Relaxed surfaces of NiCoTe2 (P-3m1)

Miller indices refer to the conventional cell with roughly a = 4.0 Å, c = 5.3 Å. A slab's termination, or an adsorbate's site, needn't be the most stable one. Unless it was free, the lattice is the bulk crystal's, which may come from another functional.

A (01-11) slab (16 Co, 16 Ni and 32 Te atoms), relaxed in r2SCAN:
64
Lattice="7.9751 0 0 0 12.805 0 0 0 25.9241" pbc="T T F"
Te 2.081 3.002 8.014
Te 6.068 3.002 8.014
Te 2.053 6.171 8.174
Te 6.041 6.171 8.174
Te 0.004 12.574 8.2
Te 3.992 12.574 8.2
Ni 0.084 4.585 8.647
Ni 4.071 4.585 8.647
Te 3.985 9.297 8.832
Te 7.972 9.297 8.832
Ni 1.995 10.938 8.906
Ni 5.983 10.938 8.906
Co 0.092 2.161 9.572
Co 4.079 2.161 9.572
Co 1.994 0.472 9.986
Co 5.982 0.472 9.986
Co 3.979 6.83 9.972
Co 7.967 6.83 9.972
Te 0.048 4.287 11.173
Te 4.036 4.287 11.173
Te 1.946 10.811 11.418
Te 5.934 10.811 11.418
Ni 3.961 9.038 11.512
Ni 7.948 9.038 11.512
Ni 1.996 2.479 11.583
Ni 5.983 2.479 11.583
Te 1.961 7.252 11.681
Te 5.949 7.252 11.681
Te 3.976 0.813 11.764
Te 7.964 0.813 11.764
Co 2.05 4.853 12.83
Co 6.037 4.853 12.83
Co 3.932 11.261 13.094
Co 7.919 11.261 13.094
Te 2.005 2.496 14.16
Te 5.992 2.496 14.16
Te 0.032 8.862 14.243
Te 4.02 8.862 14.243
Ni 3.986 0.829 14.341
Ni 7.973 0.829 14.341
Ni 2.021 7.076 14.412
Ni 6.008 7.076 14.412
Te 0.048 5.302 14.506
Te 4.035 5.302 14.506
Te 1.945 11.827 14.751
Te 5.933 11.827 14.751
Co -0.001 2.836 15.938
Co 3.987 2.836 15.938
Co 2.002 9.283 15.953
Co 5.989 9.283 15.953
Co 1.902 1.147 16.352
Co 5.89 1.147 16.352
Ni 3.986 5.175 17.018
Ni 7.974 5.175 17.018
Te 1.997 6.816 17.092
Te 5.984 6.816 17.092
Ni 1.91 11.528 17.277
Ni 5.898 11.528 17.277
Te 1.99 3.54 17.724
Te 5.977 3.54 17.724
Te 3.928 9.943 17.75
Te 7.916 9.943 17.75
Te 3.901 0.307 17.91
Te 7.888 0.307 17.91

A (01-11) slab (16 Co, 16 Ni and 32 Te atoms), relaxed in r2SCAN with the first 32 atoms held:
64
Lattice="7.9751 0 0 0 12.805 0 0 0 24.6994" pbc="T T F"
Te 0.034 4.379 10.046
Te 4.022 4.379 10.046
Te 1.96 10.782 10.046
Te 5.947 10.782 10.046
Ni 2.037 2.604 10.279
Ni 6.024 2.604 10.279
Ni 3.944 9.006 10.279
Ni 7.932 9.006 10.279
Te 0.034 0.828 10.513
Te 4.022 0.828 10.513
Te 1.96 7.231 10.513
Te 5.947 7.231 10.513
Co 2.048 4.856 11.737
Co 6.036 4.856 11.737
Co 3.933 11.258 11.737
Co 7.921 11.258 11.737
Te 1.96 2.48 12.962
Te 5.947 2.48 12.962
Te 0.034 8.883 12.962
Te 4.022 8.883 12.962
Ni 3.944 0.705 13.195
Ni 7.932 0.705 13.195
Ni 2.037 7.107 13.195
Ni 6.024 7.107 13.195
Te 0.034 5.332 13.429
Te 4.022 5.332 13.429
Te 1.96 11.734 13.429
Te 5.947 11.734 13.429
Co 3.933 2.956 14.653
Co 7.921 2.956 14.653
Co 2.048 9.359 14.653
Co 6.036 9.359 14.653
Te 2.009 6.002 7.027
Te 5.997 6.002 7.027
Te 3.972 12.404 7.027
Te 7.96 12.404 7.027
Te 2.019 2.748 7.523
Te 6.006 2.748 7.523
Te 3.963 9.15 7.523
Te 7.95 9.15 7.523
Ni 0.018 4.371 7.579
Ni 4.005 4.371 7.579
Ni 1.976 10.773 7.579
Ni 5.964 10.773 7.579
Co 2.022 0.342 8.802
Co 6.01 0.342 8.802
Co 3.959 6.744 8.802
Co 7.947 6.744 8.802
Te 3.986 0.551 15.877
Te 7.974 0.551 15.877
Te 1.995 6.954 15.877
Te 5.982 6.954 15.877
Ni 3.968 5.199 16.018
Ni 7.955 5.199 16.018
Ni 2.014 11.601 16.018
Ni 6.001 11.601 16.018
Te 1.976 3.651 16.679
Te 5.963 3.651 16.679
Te 0.018 10.054 16.679
Te 4.006 10.054 16.679
Co 1.992 1.166 17.179
Co 5.98 1.166 17.179
Co 0.002 7.568 17.179
Co 3.989 7.568 17.179

A (01-12) slab (12 Co, 12 Ni and 24 Te atoms), relaxed in r2SCAN:
48
Lattice="7.9751 0 0 0 8.799 0 0 0 26.9909" pbc="T T F"
Te 4.049 8.022 7.614
Te 0.146 8.031 7.655
Te 2.095 2.275 8.197
Te 6.102 2.188 8.268
Ni 2.12 7.81 9.316
Co 6.064 8.069 9.273
Co 0.164 1.008 9.447
Co 3.964 0.973 9.438
Ni 0.115 3.514 9.366
Ni 4.138 3.475 9.381
Te 2.126 5.105 9.464
Te 6.098 5.107 9.451
Te 4.116 7.636 11.007
Te 0.123 7.65 10.993
Co 0.038 5.027 11.39
Co 4.037 5.009 11.397
Ni 2.165 0.457 11.535
Ni 6.136 0.463 11.577
Te 0.158 2.279 11.686
Te 4.131 2.267 11.683
Te 2.053 4.887 13.106
Te 6.038 4.873 13.122
Co 2.163 2.202 13.517
Co 6.15 2.187 13.518
Ni 0.05 6.592 13.511
Ni 4.037 6.596 13.524
Te 2.05 8.316 13.912
Te 6.04 8.301 13.929
Te 4.146 2.11 15.349
Te 0.144 2.122 15.352
Ni 2.149 3.927 15.458
Ni 6.153 3.932 15.499
Co 0.05 8.18 15.638
Co 4.026 8.161 15.645
Te 4.111 5.538 16.042
Te 0.129 5.553 16.028
Co 4.152 3.381 17.588
Co 7.952 3.416 17.597
Te 2.111 8.081 17.583
Te 6.114 8.083 17.571
Ni 0.151 0.915 17.653
Ni 4.103 0.875 17.669
Ni 6.108 5.378 17.719
Co 2.076 5.119 17.762
Te 6.082 2.114 18.837
Te 2.114 2.201 18.767
Te 0.062 5.166 19.421
Te 4.134 5.158 19.38

A (10-11) slab (16 Co, 16 Ni and 32 Te atoms, net moment 0.4 μB), relaxed in r2SCAN with the first 28 atoms held:
64
Lattice="8.799 0 0 -2.2343 11.6462 0 0 0 25.9465" pbc="T T F"
Te 1.752 4.341 11.243
Te 5.035 10.164 11.243
Te 4.511 1.476 11.293
Te -1.006 7.299 11.293
Co 7.158 1.147 11.481
Co 1.641 6.97 11.481
Co 4.399 4.133 11.56
Co -1.117 9.956 11.56
Te 7.047 3.804 11.748
Te 1.53 9.627 11.748
Te 1.006 0.939 11.797
Te 4.288 6.762 11.797
Ni 0 5.432 12.942
Ni 3.282 11.255 12.942
Ni 2.758 2.579 13.005
Ni 6.041 8.402 13.005
Te 7.269 1.248 14.149
Te 1.752 7.071 14.149
Te 4.511 4.207 14.199
Te -1.006 10.03 14.199
Co 7.158 3.878 14.386
Co 1.641 9.701 14.386
Co 1.117 1.041 14.466
Co 4.399 6.864 14.466
Te 3.764 0.711 14.653
Te 1.006 3.67 14.703
Te 7.047 6.535 14.653
Te 4.288 9.493 14.703
Te -1.484 9.632 7.951
Te 5.078 7.456 8.245
Te 1.808 1.57 8.27
Te 7.862 4.616 8.267
Te 2.245 10.427 8.261
Te 6.973 1.077 8.533
Te 1.479 6.857 8.677
Co 4.824 10.061 8.716
Co 4.38 1.341 8.825
Te 4.233 3.955 8.779
Co 1.608 4.18 8.791
Co -1.156 7.166 8.777
Ni 0.395 9.083 9.526
Ni -1.991 11.507 9.558
Ni -0.108 2.668 9.989
Ni 6.013 5.595 10.042
Ni 3.262 8.484 10.021
Ni 0.547 11.544 10.224
Ni 5.494 2.29 15.722
Ni 2.779 5.35 15.925
Ni 0.027 8.239 15.904
Ni 6.148 11.166 15.958
Ni 8.032 2.327 16.389
Ni 5.645 4.751 16.421
Co 3.894 0.847 17.122
Co 1.217 3.773 17.23
Co 7.197 6.668 17.17
Co 4.433 9.654 17.155
Te 1.808 9.879 17.168
Te 4.561 6.977 17.269
Te 1.302 1.11 17.413
Te 6.467 0.617 17.677
Te 3.795 3.407 17.685
Te 0.963 6.378 17.701
Te 6.978 9.218 17.679
Te 7.524 4.202 17.995
